Relaxed structures: Pmn21 Ag3AsS4(110) on P63mc GaN(10-10)

1 cell of Ag3AsS4(110) on 4 of GaN(10-10), with [001] along [1-210]; the film is strained by −0.4% and −2.9% in the plane and +1.6% along its normal. The learned potential PET-MAD placed the film on the substrate, for up to three pairs of terminations. DFT then relaxed up to 6 Å on each side of the interface, with the rest of the substrate held and the rest of the film rigid, and the same atoms of each slab alone.

The interface (30 Ag, 10 As, 56 Ga, 56 N and 40 S atoms), relaxed in r2SCAN+rVV10:
192
Lattice="6.3647 0 0 0 10.3655 0 0 0 57.6" pbc="T T F"
N 0.001 3.224 6.602
N 3.183 3.224 6.602
N 0.001 8.407 6.602
N 3.183 8.407 6.602
Ga 3.181 5.015 6.866
Ga 6.364 5.015 6.866
Ga 3.181 10.198 6.866
Ga 6.364 10.198 6.866
Ga 1.593 2.605 7.407
Ga 4.775 2.605 7.407
Ga 1.593 7.788 7.407
Ga 4.775 7.788 7.407
N 1.591 0.658 7.481
N 4.773 0.658 7.481
N 1.591 5.841 7.481
N 4.773 5.841 7.481
N 1.592 3.223 9.327
N 4.774 3.223 9.327
N 1.592 8.406 9.327
N 4.774 8.406 9.327
Ga 1.59 5.163 9.381
Ga 4.773 5.163 9.381
Ga 1.59 10.346 9.381
Ga 4.773 10.346 9.381
N 3.181 0.646 10.245
N 6.363 0.646 10.245
Ga 0.001 2.606 10.235
Ga 3.184 2.606 10.235
N 3.181 5.829 10.245
N 6.363 5.829 10.245
Ga 0.001 7.788 10.235
Ga 3.184 7.788 10.235
Ga 0 0 12.084
Ga 3.182 0 12.084
N 0 3.23 12.084
N 3.182 3.23 12.084
Ga 0 5.183 12.084
Ga 3.182 5.183 12.084
N 0 8.413 12.084
N 3.182 8.413 12.084
N 1.591 0.639 13.002
N 4.774 0.639 13.002
Ga 1.591 2.591 13.002
Ga 4.774 2.591 13.002
N 1.591 5.822 13.002
N 4.774 5.822 13.002
Ga 1.591 7.774 13.002
Ga 4.774 7.774 13.002
Ga 1.591 0 14.84
Ga 4.774 0 14.84
N 1.591 3.23 14.84
N 4.774 3.23 14.84
Ga 1.591 5.183 14.84
Ga 4.774 5.183 14.84
N 1.591 8.413 14.84
N 4.774 8.413 14.84
N 0 0.639 15.758
N 3.182 0.639 15.758
Ga 0 2.591 15.758
Ga 3.182 2.591 15.758
N 0 5.822 15.758
N 3.182 5.822 15.758
Ga 0 7.774 15.758
Ga 3.182 7.774 15.758
Ga 0 0 17.596
Ga 3.182 0 17.596
N 0 3.23 17.596
N 3.182 3.23 17.596
Ga 0 5.183 17.596
Ga 3.182 5.183 17.596
N 0 8.413 17.596
N 3.182 8.413 17.596
N 1.591 0.639 18.514
N 4.774 0.639 18.514
Ga 1.591 2.591 18.514
Ga 4.774 2.591 18.514
N 1.591 5.822 18.514
N 4.774 5.822 18.514
Ga 1.591 7.774 18.514
Ga 4.774 7.774 18.514
N 4.773 3.235 20.35
Ga 1.589 5.177 20.341
Ga 4.773 5.189 20.336
N 1.588 8.428 20.345
Ga 1.591 0.018 20.368
Ga 4.773 0.002 20.36
N 1.59 3.223 20.366
N 4.768 8.413 20.364
N 3.18 5.831 21.215
N 6.363 5.827 21.221
Ga 0.011 7.774 21.245
N 3.193 0.627 21.275
N 6.355 0.632 21.269
Ga 3.195 2.566 21.257
Ga 6.351 2.569 21.259
Ga 3.161 7.776 21.252
N 3.223 3.242 23.112
N 6.324 3.243 23.121
Ga 3.201 5.183 23.055
Ga 6.345 5.181 23.07
N 0.041 8.453 23.109
N 3.123 8.453 23.138
Ga 0.03 0.051 23.175
Ga 3.158 0.056 23.189
N 4.771 5.915 23.836
Ga 4.771 7.769 23.771
Ga 1.592 2.549 23.858
N 1.595 5.746 23.866
N 1.59 0.726 23.967
Ga 4.775 2.536 24.038
Ga 1.577 7.66 23.995
N 4.784 0.643 24.05
Ag 1.574 4.698 25.774
Ag 4.767 9.969 25.936
Ag 4.61 6.345 26.029
S 4.338 3.737 26.144
S 1.097 7.277 26.277
S 1.525 0.137 27.251
S 4.322 8.235 27.576
As 2.102 8.549 27.727
S 1.16 3.582 27.881
As 5.342 3.296 28.064
S 4.907 1.23 28.477
Ag 2.495 1.466 29.151
S 4.418 4.723 29.486
Ag 5.52 6.957 29.644
S 1.58 7.655 29.669
Ag 1.781 5.1 29.835
Ag 4.988 0.909 30.939
S 1.247 1.301 31.255
S 4.739 8.816 31.323
Ag 2.341 9.457 31.318
Ag 5.512 4.692 31.812
S 1.581 4.679 32.352
As 2.209 2.608 32.727
S 4.384 2.552 32.714
S 1.196 8.341 33.37
As 5.386 8.295 33.359
S 4.756 6.223 33.729
Ag 2.332 6.202 34.287
Ag 5.524 1.441 34.763
S 1.554 2.087 34.76
S 4.43 9.597 34.839
Ag 1.86 9.973 35.183
Ag 5.043 5.576 36.146
S 1.247 5.951 36.511
S 4.739 3.099 36.58
Ag 2.341 3.74 36.575
Ag 5.512 9.341 37.068
S 1.581 9.329 37.608
S 4.384 7.202 37.971
As 2.209 7.258 37.984
S 1.196 2.625 38.627
As 5.386 2.579 38.616
S 4.756 0.506 38.986
Ag 2.332 0.486 39.543
Ag 5.524 6.09 40.02
S 1.554 6.736 40.016
S 4.43 3.881 40.096
Ag 1.86 4.256 40.44
Ag 5.043 10.225 41.403
S 1.247 0.234 41.768
S 4.739 7.749 41.837
Ag 2.341 8.389 41.831
Ag 5.512 3.625 42.325
S 1.581 3.612 42.865
As 2.209 1.541 43.24
S 4.384 1.485 43.228
As 5.386 7.228 43.872
S 1.196 7.274 43.883
S 4.756 5.156 44.242
Ag 2.332 5.135 44.8
Ag 5.524 0.374 45.276
S 1.554 1.02 45.273
S 4.43 8.53 45.352
Ag 1.86 8.905 45.696
Ag 5.054 4.353 46.687
S 1.27 4.519 46.936
S 4.813 1.88 47.326
Ag 2.343 2.286 47.422
Ag 5.02 8.485 47.751
S 1.165 7.963 47.892
S 4.187 6.115 48.304
As 2.006 5.998 48.378
Ag 2.578 9.629 48.938
As 5.479 1.34 49.385
S 1.3 1.319 49.56
Ag 5.387 4.713 49.902
S 4.823 9.698 49.897
Ag 2.552 3.399 50.334
S 1.345 5.539 50.396
S 4.778 2.606 51.016

The strained slab of Pmn21 Ag3AsS4(110) alone (30 Ag, 10 As and 40 S atoms), relaxed in r2SCAN+rVV10:
80
Lattice="6.3647 0 0 0 10.3655 0 0 0 40.32" pbc="T T F"
S 1.61 7.203 7.46
S 4.583 4.276 8.052
Ag 5.74 6.448 8.144
S 1.634 0.147 8.584
Ag 2.28 5.109 8.577
S 4.482 8.52 8.861
As 2.293 8.503 9.071
Ag 5.744 0.171 9.561
S 1.055 3.704 10.144
As 5.24 3.845 10.077
S 4.393 1.891 10.607
Ag 1.879 1.322 10.734
Ag 5.562 7.651 10.99
S 1.677 7.915 11.133
S 4.527 5.358 11.498
Ag 1.957 5.431 11.765
Ag 5.056 0.889 12.808
S 1.246 1.319 13.11
S 4.738 8.833 13.179
Ag 2.341 9.474 13.174
Ag 5.512 4.709 13.667
S 1.58 4.697 14.207
As 2.208 2.626 14.583
S 4.383 2.569 14.57
As 5.386 8.312 15.215
S 1.196 8.358 15.226
S 4.755 6.24 15.585
Ag 2.331 6.22 16.142
Ag 5.523 1.458 16.619
S 1.554 2.104 16.615
S 4.43 9.614 16.695
Ag 1.86 9.99 17.039
Ag 5.042 5.593 18.002
S 4.738 3.116 18.436
Ag 2.341 3.757 18.43
S 1.246 5.968 18.367
Ag 5.512 9.358 18.924
S 1.58 9.346 19.464
S 4.383 7.218 19.827
As 2.208 7.275 19.839
S 1.196 2.642 20.482
As 5.386 2.596 20.471
S 4.755 0.523 20.841
Ag 2.331 0.503 21.399
Ag 5.523 6.107 21.875
S 1.554 6.753 21.872
S 4.43 3.898 21.951
Ag 1.86 4.273 22.295
Ag 5.042 10.242 23.259
S 1.246 0.251 23.623
S 4.738 7.766 23.692
Ag 2.341 8.406 23.687
Ag 5.512 3.642 24.18
S 1.58 3.629 24.721
S 4.383 1.502 25.083
As 2.208 1.558 25.096
As 5.386 7.245 25.728
S 1.196 7.291 25.739
S 4.755 5.173 26.098
Ag 2.331 5.152 26.655
Ag 5.523 0.391 27.132
S 1.554 1.037 27.128
S 4.43 8.547 27.208
Ag 1.86 8.922 27.552
Ag 5.053 4.37 28.543
S 1.27 4.536 28.791
S 4.812 1.897 29.182
Ag 2.342 2.303 29.278
Ag 5.019 8.502 29.607
S 1.164 7.98 29.747
As 2.006 6.015 30.234
S 4.186 6.132 30.16
Ag 2.577 9.646 30.794
As 5.478 1.357 31.24
S 1.3 1.336 31.416
Ag 5.387 4.73 31.758
S 4.823 9.715 31.753
Ag 2.552 3.416 32.19
S 1.345 5.556 32.252
S 4.778 2.623 32.872
